Relaxed surfaces of CsTe8Hf24Sb20 (P-6m2)

Miller indices refer to the conventional cell with roughly a = 8.3 Å, c = 25.7 Å. A slab's termination, or an adsorbate's site, needn't be the most stable one. Unless it was free, the lattice is the bulk crystal's, which may come from another functional.

A (0001) slab (2 Cs, 48 Hf, 40 Sb and 16 Te atoms), relaxed in r2SCAN+rVV10 with the first 88 atoms held:
106
Lattice="8.293 0 0 0 14.3639 0 0 0 41.9443" pbc="T T F"
Hf 0 0 12.765
Hf 2.049 3.605 12.762
Hf 6.244 3.605 12.762
Hf 0 7.154 12.762
Hf 4.147 7.182 12.765
Hf 2.098 10.787 12.762
Hf 6.195 10.787 12.762
Hf 4.147 14.336 12.762
Sb 0 2.392 14.429
Sb 4.147 2.394 14.403
Sb 2.075 5.986 14.429
Sb 6.218 5.986 14.429
Sb 0 9.576 14.403
Sb 4.147 9.574 14.429
Sb 2.072 13.168 14.429
Sb 6.221 13.168 14.429
Hf 0 0 16.025
Hf 4.147 0.009 16.022
Hf 2.081 3.586 16.022
Hf 6.212 3.586 16.022
Hf 0 7.191 16.022
Hf 4.147 7.182 16.025
Hf 2.065 10.768 16.022
Hf 6.228 10.768 16.022
Sb 2.073 1.197 17.699
Sb 6.22 1.197 17.699
Sb 0 4.788 17.69
Sb 4.147 4.788 17.699
Sb 2.073 8.379 17.699
Sb 6.22 8.379 17.699
Sb 0 11.97 17.699
Sb 4.147 11.97 17.69
Hf 0 0 19.349
Hf 2.071 3.592 19.348
Hf 6.222 3.592 19.348
Hf 0 7.18 19.348
Hf 4.147 7.182 19.349
Hf 2.075 10.774 19.348
Hf 6.218 10.774 19.348
Hf 4.147 14.362 19.348
Sb 0 2.394 20.972
Sb 4.147 2.394 20.972
Sb 2.073 5.985 20.972
Sb 6.22 5.985 20.972
Sb 0 9.576 20.972
Sb 4.147 9.576 20.972
Sb 2.073 13.167 20.972
Sb 6.22 13.167 20.972
Hf 0 0 22.595
Hf 2.071 3.592 22.596
Hf 6.222 3.592 22.596
Hf 0 7.18 22.596
Hf 4.147 7.182 22.595
Hf 2.075 10.774 22.596
Hf 6.218 10.774 22.596
Hf 4.147 14.362 22.596
Sb 2.073 1.197 24.245
Sb 6.22 1.197 24.245
Sb 4.147 4.788 24.245
Sb 2.073 8.379 24.245
Sb 6.22 8.379 24.245
Sb 0 11.97 24.245
Sb 0 4.788 24.255
Sb 4.147 11.97 24.255
Hf 0 0 25.919
Hf 4.147 0.009 25.922
Hf 2.081 3.586 25.922
Hf 6.212 3.586 25.922
Hf 0 7.191 25.922
Hf 4.147 7.182 25.919
Hf 2.065 10.768 25.922
Hf 6.228 10.768 25.922
Sb 0 2.392 27.515
Sb 4.147 2.394 27.541
Sb 2.075 5.986 27.515
Sb 6.218 5.986 27.515
Sb 0 9.576 27.541
Sb 4.147 9.574 27.515
Sb 2.072 13.168 27.515
Sb 6.221 13.168 27.515
Hf 0 0 29.18
Hf 2.049 3.605 29.182
Hf 6.244 3.605 29.182
Hf 0 7.154 29.182
Hf 4.147 7.182 29.18
Hf 2.098 10.787 29.182
Hf 6.195 10.787 29.182
Hf 4.147 14.336 29.182
Cs 0 0.002 8.374
Te 2.094 1.21 11.131
Te 6.199 1.21 11.131
Te 0 4.786 11.106
Te 0 11.949 11.134
Te 4.147 11.976 11.098
Te 4.147 4.786 11.151
Te 2.072 8.379 11.153
Te 6.221 8.379 11.153
Te 2.074 1.197 30.791
Te 6.219 1.197 30.791
Te 0 4.794 30.846
Te 4.147 4.767 30.811
Te 2.053 8.392 30.813
Te 6.24 8.392 30.813
Te 0 11.968 30.794
Te 4.147 11.967 30.838
Cs 4.147 7.184 33.57

A (10-10) slab (2 Cs, 48 Hf, 40 Sb and 16 Te atoms), relaxed in r2SCAN+rVV10 with the first 39 atoms held:
106
Lattice="8.293 0 0 0 25.5643 0 0 0 29.5578" pbc="T T F"
Hf 2.049 4.572 12.973
Hf 6.244 4.572 12.973
Hf 2.081 7.832 12.992
Hf 6.212 7.832 12.992
Hf 2.071 11.158 12.986
Hf 6.222 11.158 12.986
Hf 2.071 14.406 12.986
Hf 6.222 14.406 12.986
Hf 2.081 17.732 12.992
Hf 6.212 17.732 12.992
Hf 2.049 20.992 12.973
Hf 6.244 20.992 12.973
Sb 0 6.239 14.186
Sb 4.147 6.213 14.184
Sb 0 12.782 14.184
Sb 4.147 12.782 14.184
Sb 0 19.325 14.186
Sb 4.147 19.351 14.184
Te 2.089 2.955 15.372
Te 6.204 2.955 15.372
Sb 2.073 9.509 15.381
Sb 6.22 9.509 15.381
Sb 2.073 16.055 15.381
Sb 6.22 16.055 15.381
Te 2.089 22.61 15.372
Te 6.204 22.61 15.372
Cs 0 0 16.578
Hf 0 4.575 16.578
Hf 4.147 4.572 16.606
Hf 0 7.835 16.578
Hf 4.147 7.832 16.569
Hf 0 11.159 16.578
Hf 4.147 11.158 16.58
Hf 0 14.405 16.578
Hf 4.147 14.406 16.58
Hf 0 17.729 16.578
Hf 4.147 17.732 16.569
Hf 0 20.99 16.578
Hf 4.147 20.992 16.606
Te 2.082 3.441 7.964
Te 6.211 3.441 7.964
Te 2.082 22.123 7.964
Te 6.211 22.123 7.964
Sb 2.074 9.519 8.096
Sb 6.219 9.519 8.096
Sb 2.074 16.045 8.096
Sb 6.219 16.045 8.096
Cs 4.147 0 8.888
Hf 0 7.967 9.42
Hf 4.147 7.964 9.429
Hf 0 11.053 9.428
Hf 4.147 11.054 9.422
Hf 0 14.511 9.428
Hf 4.147 14.51 9.422
Hf 0 17.598 9.42
Hf 4.147 17.6 9.429
Hf 0 4.491 9.52
Hf 4.147 4.522 9.514
Hf 4.147 21.042 9.514
Hf 0 21.073 9.52
Sb 2.067 6.289 10.582
Sb 6.226 6.289 10.582
Sb 2.074 12.782 10.563
Sb 6.219 12.782 10.563
Sb 2.067 19.275 10.582
Sb 6.226 19.275 10.582
Te 0 2.87 11.813
Te 4.147 2.901 11.821
Sb 0 9.505 11.823
Sb 4.147 9.514 11.821
Sb 0 16.06 11.823
Sb 4.147 16.051 11.821
Te 0 22.694 11.813
Te 4.147 22.663 11.821
Sb 2.072 6.282 17.734
Sb 6.221 6.282 17.734
Sb 2.073 12.782 17.749
Sb 6.22 12.782 17.749
Sb 2.072 19.282 17.734
Sb 6.221 19.282 17.734
Sb 0 9.521 18.989
Sb 4.147 9.513 18.99
Sb 0 16.044 18.989
Sb 4.147 16.051 18.99
Te 0 3.042 19.064
Te 4.147 3.013 19.051
Te 0 22.522 19.064
Te 4.147 22.552 19.051
Hf 2.098 4.789 20.07
Hf 6.195 4.789 20.07
Hf 2.074 11.246 20.135
Hf 6.219 11.246 20.135
Hf 2.074 14.319 20.135
Hf 6.219 14.319 20.135
Hf 2.098 20.775 20.07
Hf 6.195 20.775 20.07
Hf 2.067 7.798 20.167
Hf 6.226 7.798 20.167
Hf 2.067 17.766 20.167
Hf 6.226 17.766 20.167
Sb 0 6.282 21.504
Sb 4.147 6.306 21.519
Sb 0 12.782 21.478
Sb 4.147 12.782 21.479
Sb 0 19.282 21.504
Sb 4.147 19.259 21.519

A (20-21) slab (3 Cs, 72 Hf, 60 Sb and 24 Te atoms), relaxed in r2SCAN+rVV10 with the first 63 atoms held:
159
Lattice="8.293 0 0 4.1465 51.6306 0 0 0 28.1525" pbc="T T F"
Sb 4.147 11.992 11.937
Sb 8.293 11.992 11.937
Sb 6.22 37.807 11.937
Sb 10.366 37.807 11.937
Hf 4.147 46.1 11.921
Cs 8.293 50.632 12.529
Sb 2.073 8.584 12.667
Sb 6.22 8.584 12.667
Sb 4.147 34.39 12.665
Sb 8.293 34.399 12.666
Sb 4.147 18.471 12.849
Sb 6.221 44.286 12.846
Sb 10.365 44.286 12.846
Sb 8.293 18.497 12.85
Hf 4.147 3.531 13.166
Hf 8.293 3.524 13.193
Hf 6.195 29.346 13.151
Hf 10.391 29.346 13.151
Hf 4.147 6.76 13.619
Hf 8.293 6.758 13.61
Sb 2.073 15.067 13.577
Sb 6.22 15.067 13.577
Hf 6.228 32.572 13.623
Hf 10.358 32.572 13.623
Sb 4.147 40.891 13.579
Sb 8.293 40.882 13.577
Hf 4.147 10.051 14.082
Hf 8.293 10.05 14.084
Hf 6.218 35.866 14.08
Hf 10.368 35.866 14.08
Hf 4.147 13.266 14.533
Hf 8.293 13.267 14.535
Te 2.058 21.558 14.48
Te 6.235 21.558 14.48
Hf 6.218 39.083 14.532
Hf 10.368 39.083 14.532
Te 4.147 47.415 14.495
Te 8.293 47.37 14.507
Sb 2.075 5.013 14.582
Sb 6.218 5.013 14.582
Sb 4.147 30.828 14.584
Sb 8.293 30.803 14.579
Hf 4.147 16.558 14.995
Hf 8.293 16.562 14.987
Hf 6.228 42.375 15
Hf 10.358 42.375 15
Te 4.147 1.591 15.329
Te 8.293 1.551 15.305
Te 6.235 27.411 15.302
Te 10.351 27.411 15.302
Hf 4.147 19.787 15.449
Hf 6.195 45.607 15.435
Hf 10.391 45.607 15.435
Sb 2.073 11.492 15.493
Sb 6.22 11.492 15.493
Hf 8.293 19.785 15.477
Sb 4.147 37.308 15.493
Sb 8.293 37.308 15.493
Cs 4.147 24.317 16.085
Sb 4.147 8.084 16.223
Sb 8.293 8.075 16.221
Sb 6.22 33.9 16.223
Sb 10.366 33.9 16.223
Te 4.147 3.271 7.945
Te 8.293 3.305 7.938
Te 6.232 28.834 8.074
Te 10.355 28.834 8.074
Sb 4.147 9.129 8.999
Sb 8.293 9.133 8.996
Cs 8.293 25.358 8.965
Sb 6.221 34.927 9.007
Sb 10.365 34.927 9.007
Hf 2.077 4.017 9.635
Hf 6.216 4.017 9.635
Hf 4.147 29.73 9.73
Hf 8.293 29.77 9.725
Sb 4.147 15.594 9.942
Sb 8.293 15.588 9.931
Sb 6.221 41.395 9.931
Sb 10.365 41.395 9.931
Hf 2.07 7.401 10.08
Hf 6.223 7.401 10.08
Hf 4.147 33.198 10.083
Hf 8.293 33.193 10.093
Hf 2.073 10.467 10.527
Hf 6.22 10.467 10.527
Te 4.147 21.616 10.546
Te 8.293 21.596 10.537
Hf 4.147 36.275 10.53
Hf 8.293 36.277 10.526
Te 6.226 47.436 10.595
Te 10.36 47.436 10.595
Sb 4.147 5.582 11.023
Sb 8.293 5.574 11.024
Hf 2.073 13.861 11.005
Hf 6.22 13.861 11.005
Sb 6.212 31.373 11.019
Sb 10.374 31.373 11.019
Hf 4.147 39.672 11.008
Hf 8.293 39.672 11.003
Hf 4.147 42.766 11.443
Hf 2.065 16.96 11.458
Hf 6.228 16.96 11.458
Hf 8.293 42.764 11.451
Te 2.057 2.105 11.72
Te 6.236 2.105 11.72
Te 4.147 27.817 11.783
Te 8.293 27.863 11.812
Hf 2.089 20.338 11.933
Hf 6.204 20.338 11.933
Hf 8.293 46.147 11.949
Sb 2.075 17.937 16.35
Sb 6.218 17.937 16.35
Sb 4.147 43.745 16.348
Sb 8.293 43.772 16.344
Hf 2.042 3.172 16.621
Hf 6.251 3.172 16.621
Hf 4.147 29.01 16.63
Hf 8.293 29.003 16.648
Hf 2.081 6.18 17.167
Hf 6.212 6.18 17.167
Sb 4.147 14.546 17.167
Sb 8.293 14.552 17.169
Hf 4.147 32.001 17.173
Hf 8.293 31.998 17.16
Sb 6.22 40.358 17.167
Sb 10.366 40.358 17.167
Hf 2.072 9.623 17.624
Hf 6.221 9.623 17.624
Hf 4.147 35.44 17.625
Hf 8.293 35.44 17.624
Hf 2.073 12.67 18.064
Hf 6.22 12.67 18.064
Te 4.147 20.984 18.122
Te 8.293 21.016 18.111
Hf 4.147 38.485 18.069
Hf 8.293 38.485 18.068
Te 6.218 46.802 18.09
Te 10.368 46.802 18.09
Sb 4.147 4.462 18.241
Sb 8.293 4.488 18.263
Sb 6.219 30.301 18.268
Sb 10.367 30.301 18.268
Hf 8.293 41.923 18.539
Hf 2.08 16.106 18.559
Hf 6.213 16.106 18.559
Hf 4.147 41.915 18.555
Hf 4.147 44.93 18.849
Hf 2.046 19.105 18.858
Hf 6.247 19.105 18.858
Hf 8.293 44.936 18.854
Sb 4.147 10.955 19.172
Sb 8.293 10.956 19.174
Sb 6.22 36.768 19.175
Sb 10.366 36.768 19.175
Sb 4.147 17.434 20.085
Sb 8.293 17.407 20.097
Sb 6.222 43.232 20.079
Sb 10.364 43.232 20.079

A (0001) slab (1 Cs, 24 Hf, 20 Sb and 8 Te atoms), relaxed in r2SCAN+rVV10 with the first 36 atoms held:
53
Lattice="8.293 0 0 -4.1465 7.182 0 0 0 39.0327" pbc="T T F"
Hf 0 0 13.114
Hf 4.147 0.009 13.111
Hf 2.081 3.586 13.111
Hf 6.212 3.586 13.111
Sb 2.073 1.197 14.787
Sb 6.22 1.197 14.787
Sb 0 4.788 14.778
Sb 4.147 4.788 14.787
Hf 0 0 16.437
Hf -2.071 3.592 16.436
Hf 2.071 3.592 16.436
Hf 0 7.18 16.436
Sb 0 2.394 18.061
Sb 4.147 2.394 18.061
Sb -2.073 5.985 18.061
Sb 2.073 5.985 18.061
Hf 0 0 19.684
Hf -2.071 3.592 19.685
Hf 2.071 3.592 19.685
Hf 0 7.18 19.685
Sb 2.073 1.197 21.334
Sb 6.22 1.197 21.334
Sb 0 4.788 21.343
Sb 4.147 4.788 21.334
Hf 0 0 23.007
Hf 4.147 0.009 23.01
Hf 2.081 3.586 23.01
Hf 6.212 3.586 23.01
Sb 0 2.392 24.603
Sb 4.147 2.394 24.629
Sb -2.075 5.986 24.603
Sb 2.075 5.986 24.603
Hf 0 0 26.268
Hf -2.049 3.605 26.271
Hf 2.049 3.605 26.271
Hf 0 7.154 26.271
Te 2.073 1.197 8.209
Te 6.22 1.197 8.209
Te 0 4.788 8.209
Te 4.147 4.789 8.209
Hf 0 0 9.819
Hf -2.072 3.592 9.819
Hf 2.072 3.592 9.819
Hf 0 7.181 9.819
Sb 0 2.395 11.505
Sb 4.147 2.394 11.496
Sb -2.073 5.985 11.505
Sb 2.073 5.985 11.505
Te 2.098 1.211 27.906
Te 6.195 1.211 27.906
Te 4.147 4.759 27.906
Te 0 4.788 27.951
Cs 0 0 30.578

A (10-11) slab (2 Cs, 48 Hf, 40 Sb and 16 Te atoms), relaxed in r2SCAN+rVV10 with the first 64 atoms held:
106
Lattice="8.293 0 0 4.1465 26.554 0 0 0 33.4994" pbc="T T F"
Hf 8.293 11.926 12.45
Hf 2.049 1.492 13.232
Hf 6.244 1.492 13.232
Sb 2.073 10.04 13.161
Sb 6.22 10.04 13.161
Hf 4.147 15.126 13.347
Hf 8.293 15.131 13.339
Sb 4.147 6.565 13.428
Sb 8.293 6.555 13.426
Te 6.235 20.151 13.506
Te 10.351 20.151 13.506
Hf 2.081 4.625 14.132
Hf 6.212 4.625 14.132
Hf 4.147 18.265 14.229
Hf 8.293 18.26 14.257
Sb 4.147 2.744 14.842
Sb 8.293 2.769 14.851
Sb 6.218 16.339 14.93
Sb 10.368 16.339 14.93
Hf 2.071 7.829 15.026
Hf 6.222 7.829 15.026
Te 6.235 25.84 15.104
Te 10.351 25.84 15.104
Sb 4.147 12.867 15.199
Sb 8.293 12.876 15.202
Cs 4.147 22.669 15.466
Hf 2.071 10.956 15.904
Hf 6.222 10.956 15.904
Sb 4.147 9.068 16.619
Sb 8.293 9.068 16.619
Hf 4.147 0.509 16.73
Hf 8.293 0.519 16.703
Hf 6.212 14.156 16.809
Hf 10.374 14.156 16.809
Sb 2.073 5.593 16.886
Sb 6.22 5.593 16.886
Te 4.147 19.172 16.989
Te 8.293 19.218 16.983
Hf 4.147 3.658 17.576
Hf 8.293 3.658 17.585
Hf 6.244 17.3 17.673
Hf 10.342 17.3 17.673
Sb 2.072 1.798 18.305
Sb 6.221 1.798 18.305
Sb 4.147 15.392 18.395
Sb 8.293 15.367 18.39
Hf 4.147 6.857 18.486
Hf 8.293 6.858 18.484
Te 8.293 24.825 18.558
Te 4.147 24.861 18.587
Sb 2.073 11.896 18.656
Sb 6.22 11.896 18.656
Hf 4.147 9.984 19.365
Hf 8.293 9.983 19.362
Sb 2.073 8.097 20.076
Sb 6.22 8.097 20.076
Hf 6.244 26.103 20.146
Hf 10.342 26.103 20.146
Sb 4.147 4.613 20.34
Sb 8.293 4.622 20.343
Hf 4.147 13.189 20.253
Hf 8.293 13.183 20.261
Te 6.204 18.208 20.42
Te 10.382 18.208 20.42
Te 2.075 1.957 8.06
Te 6.218 1.957 8.06
Hf 4.147 2.409 9.848
Hf 8.293 2.415 9.842
Sb 2.076 7.602 9.857
Sb 6.217 7.602 9.857
Hf 4.147 5.748 10.708
Hf 8.293 5.745 10.698
Sb 2.073 3.818 11.393
Sb 6.22 3.818 11.393
Te 4.147 0.242 11.648
Te 8.293 0.224 11.624
Hf 4.147 8.716 11.556
Hf 8.293 8.713 11.555
Sb 6.233 13.869 11.693
Sb 10.353 13.869 11.693
Hf 4.147 12.047 12.493
Hf 2.068 2.551 21.015
Hf 6.225 2.551 21.015
Hf 4.147 16.318 21.185
Hf 8.293 16.317 21.152
Sb 6.221 14.368 21.792
Sb 10.365 14.368 21.792
Sb 4.147 0.716 21.893
Sb 8.293 0.702 21.869
Hf 2.075 5.952 21.933
Hf 6.218 5.952 21.933
Sb 4.147 10.908 22.14
Sb 8.293 10.9 22.136
Cs 8.293 20.637 22.302
Hf 2.075 8.922 22.776
Hf 6.218 8.922 22.776
Sb 4.147 7.072 23.643
Sb 8.293 7.074 23.64
Hf 2.066 12.257 23.728
Hf 6.227 12.257 23.728
Te 8.293 17.149 23.959
Te 4.147 17.174 23.955
Hf 6.195 15.177 24.442
Hf 10.391 15.177 24.442
Sb 4.147 13.331 25.433
Sb 8.293 13.359 25.427

A (10-11) slab (2 Cs, 48 Hf, 40 Sb and 16 Te atoms), relaxed in r2SCAN+rVV10 with the first 67 atoms held:
106
Lattice="8.293 0 0 4.1465 26.554 0 0 0 33.4946" pbc="T T F"
Hf 2.075 12.898 12.45
Hf 6.218 12.898 12.45
Hf 4.147 2.462 13.249
Sb 4.147 11.011 13.165
Sb 8.293 11.011 13.164
Hf 8.293 2.451 13.276
Sb 2.073 7.536 13.432
Sb 6.22 7.536 13.432
Hf 6.228 16.099 13.355
Hf 10.358 16.099 13.355
Te 8.293 21.115 13.535
Te 4.147 21.161 13.529
Hf 4.147 5.601 14.131
Hf 8.293 5.6 14.121
Hf 6.195 19.243 14.219
Hf 10.391 19.243 14.219
Sb 2.075 3.741 14.851
Sb 6.218 3.741 14.851
Sb 4.147 17.309 14.936
Sb 8.293 17.335 14.941
Hf 4.147 8.801 15.03
Hf 8.293 8.799 15.032
Te 4.147 0.25 15.133
Te 8.293 0.213 15.104
Sb 6.22 13.838 15.202
Sb 10.366 13.838 15.202
Hf 4.147 11.926 15.908
Hf 8.293 11.926 15.911
Sb 2.073 10.04 16.622
Sb 6.22 10.04 16.622
Hf 2.049 1.492 16.692
Hf 6.244 1.492 16.692
Hf 4.147 15.126 16.807
Hf 8.293 15.131 16.799
Sb 4.147 6.565 16.888
Sb 8.293 6.555 16.886
Te 6.235 20.151 16.966
Te 10.351 20.151 16.966
Hf 2.081 4.625 17.592
Hf 6.212 4.625 17.592
Hf 4.147 18.265 17.689
Hf 8.293 18.26 17.717
Sb 4.147 2.744 18.302
Sb 8.293 2.769 18.311
Sb 6.218 16.339 18.39
Sb 10.368 16.339 18.39
Hf 2.071 7.829 18.486
Hf 6.222 7.829 18.486
Te 6.235 25.84 18.565
Te 10.351 25.84 18.565
Sb 4.147 12.867 18.659
Sb 8.293 12.876 18.662
Cs 4.147 22.669 18.926
Hf 2.071 10.956 19.365
Hf 6.222 10.956 19.365
Sb 4.147 9.068 20.079
Sb 8.293 9.068 20.079
Hf 4.147 0.509 20.19
Hf 8.293 0.519 20.164
Sb 2.073 5.593 20.346
Sb 6.22 5.593 20.346
Hf 6.212 14.156 20.27
Hf 10.374 14.156 20.27
Te 4.147 19.172 20.449
Te 8.293 19.218 20.444
Hf 4.147 3.658 21.036
Hf 8.293 3.658 21.046
Te 4.147 2.899 8.047
Te 8.293 2.931 8.048
Hf 2.078 3.399 9.829
Hf 6.215 3.399 9.829
Sb 4.147 8.552 9.865
Sb 8.293 8.554 9.861
Hf 2.071 6.697 10.711
Hf 6.222 6.697 10.711
Sb 4.147 4.774 11.401
Sb 8.293 4.765 11.402
Te 2.061 1.215 11.635
Te 6.232 1.215 11.635
Hf 2.073 9.68 11.553
Hf 6.221 9.68 11.553
Sb 4.147 14.817 11.721
Sb 8.293 14.812 11.71
Cs 8.293 24.491 11.994
Hf 6.248 17.316 21.163
Hf 10.338 17.316 21.163
Sb 2.072 1.755 21.846
Sb 6.221 1.755 21.846
Sb 8.293 15.332 21.797
Sb 4.147 15.364 21.794
Hf 4.147 6.925 21.952
Hf 8.293 6.925 21.953
Sb 2.072 11.874 22.133
Sb 6.221 11.874 22.133
Hf 4.147 9.905 22.782
Hf 8.293 9.905 22.783
Sb 2.074 8.057 23.651
Sb 6.219 8.057 23.651
Hf 4.147 13.224 23.71
Hf 8.293 13.212 23.73
Te 6.222 18.11 23.948
Te 10.364 18.11 23.948
Hf 8.293 16.15 24.445
Hf 4.147 16.151 24.451
Sb 6.218 14.3 25.424
Sb 10.368 14.3 25.424

A (20-21) slab (3 Cs, 72 Hf, 60 Sb and 24 Te atoms), relaxed in r2SCAN+rVV10 with the first 102 atoms held:
159
Lattice="8.293 0 0 4.1465 51.6306 0 0 0 31.7086" pbc="T T F"
Cs 4.147 24.317 12.529
Sb 4.147 8.084 12.666
Sb 8.293 8.075 12.665
Sb 6.22 33.9 12.667
Sb 10.366 33.9 12.667
Sb 2.075 17.972 12.846
Sb 6.218 17.972 12.846
Hf 2.049 3.031 13.151
Hf 6.244 3.031 13.151
Hf 4.147 28.847 13.166
Hf 8.293 28.84 13.193
Hf 2.081 6.257 13.623
Hf 6.212 6.257 13.623
Sb 4.147 14.567 13.577
Sb 8.293 14.577 13.579
Hf 4.147 32.076 13.619
Hf 8.293 32.074 13.61
Sb 6.22 40.383 13.577
Sb 10.366 40.383 13.577
Hf 2.071 9.551 14.08
Hf 6.222 9.551 14.08
Hf 4.147 35.367 14.082
Hf 8.293 35.366 14.084
Hf 2.071 12.768 14.532
Hf 6.222 12.768 14.532
Te 4.147 21.055 14.507
Te 8.293 21.1 14.495
Hf 4.147 38.582 14.533
Hf 8.293 38.583 14.535
Te 6.235 46.874 14.48
Te 10.351 46.874 14.48
Sb 4.147 4.488 14.579
Sb 8.293 4.513 14.584
Sb 6.218 30.329 14.582
Sb 10.368 30.329 14.582
Hf 2.081 16.06 15
Hf 6.212 16.06 15
Hf 4.147 41.873 14.995
Hf 8.293 41.878 14.987
Te 2.089 1.096 15.302
Te 6.204 1.096 15.302
Te 4.147 26.907 15.329
Te 8.293 26.867 15.305
Hf 2.049 19.292 15.435
Hf 6.244 19.292 15.435
Hf 4.147 45.102 15.449
Sb 4.147 10.993 15.493
Sb 8.293 10.993 15.493
Sb 6.22 36.808 15.493
Sb 10.366 36.808 15.493
Hf 8.293 45.101 15.477
Cs 4.147 49.632 16.085
Sb 2.073 7.585 16.223
Sb 6.22 7.585 16.223
Sb 4.147 33.4 16.223
Sb 8.293 33.391 16.221
Sb 4.147 17.498 16.406
Sb 8.293 17.472 16.405
Sb 6.218 43.287 16.402
Sb 10.368 43.287 16.402
Hf 4.147 2.525 16.749
Hf 8.293 2.532 16.722
Hf 6.244 28.347 16.707
Hf 10.342 28.347 16.707
Sb 2.073 14.068 17.133
Sb 6.22 14.068 17.133
Sb 4.147 39.883 17.133
Sb 8.293 39.892 17.135
Hf 4.147 5.759 17.166
Hf 8.293 5.761 17.175
Hf 6.212 31.573 17.179
Hf 10.374 31.573 17.179
Hf 4.147 9.051 17.64
Hf 8.293 9.052 17.638
Hf 6.222 34.867 17.636
Hf 10.364 34.867 17.636
Te 2.089 20.559 18.036
Te 6.204 20.559 18.036
Sb 2.072 4.014 18.138
Sb 6.221 4.014 18.138
Hf 4.147 12.268 18.092
Hf 8.293 12.267 18.089
Sb 4.147 29.804 18.135
Sb 8.293 29.829 18.141
Hf 6.222 38.084 18.088
Hf 10.364 38.084 18.088
Te 4.147 46.371 18.063
Te 8.293 46.416 18.051
Hf 4.147 15.563 18.543
Hf 8.293 15.558 18.552
Hf 6.212 41.376 18.557
Hf 10.374 41.376 18.557
Te 4.147 0.552 18.861
Te 8.293 0.592 18.885
Sb 2.073 10.493 19.049
Sb 6.22 10.493 19.049
Hf 4.147 18.786 19.033
Hf 8.293 18.788 19.005
Sb 4.147 36.309 19.049
Sb 8.293 36.309 19.049
Hf 6.244 44.608 18.992
Hf 10.342 44.608 18.992
Te 2.074 2.795 7.965
Te 6.219 2.795 7.965
Sb 2.074 8.633 8.985
Sb 6.219 8.633 8.985
Hf 4.147 3.486 9.675
Hf 8.293 3.489 9.67
Sb 2.073 15.102 9.921
Sb 6.22 15.102 9.921
Hf 4.147 6.907 10.078
Hf 8.293 6.907 10.07
Hf 4.147 9.958 10.52
Hf 8.293 9.956 10.524
Te 2.081 21.157 10.627
Te 6.212 21.157 10.627
Sb 2.072 5.09 11.018
Sb 6.221 5.09 11.018
Hf 4.147 13.381 10.995
Hf 8.293 13.382 11
Hf 8.293 16.464 11.449
Hf 4.147 16.46 11.452
Te 6.218 27.913 11.558
Te 10.368 27.913 11.558
Te 4.147 1.58 11.75
Te 8.293 1.557 11.728
Sb 2.073 11.507 11.9
Sb 6.22 11.507 11.9
Hf 4.147 19.837 11.961
Hf 8.293 19.86 11.978
Cs 8.293 23.242 19.547
Sb 4.147 7.062 19.815
Sb 8.293 7.069 19.814
Sb 2.071 16.941 19.907
Sb 6.222 16.941 19.907
Sb 4.147 42.811 20.046
Sb 8.293 42.787 20.056
Hf 2.103 2.167 20.18
Hf 6.19 2.167 20.18
Hf 2.066 5.167 20.733
Hf 6.227 5.167 20.733
Sb 4.147 13.561 20.714
Sb 8.293 13.553 20.712
Hf 2.073 8.629 21.186
Hf 6.22 8.629 21.186
Hf 2.075 11.683 21.615
Hf 6.218 11.683 21.615
Te 4.147 20.007 21.668
Te 8.293 19.985 21.676
Sb 8.293 3.449 21.804
Sb 4.147 3.473 21.827
Hf 2.066 15.108 22.111
Hf 6.227 15.108 22.111
Hf 2.098 18.098 22.424
Hf 6.195 18.098 22.424
Sb 4.147 9.969 22.726
Sb 8.293 9.971 22.725
Sb 8.293 16.43 23.644
Sb 4.147 16.402 23.654
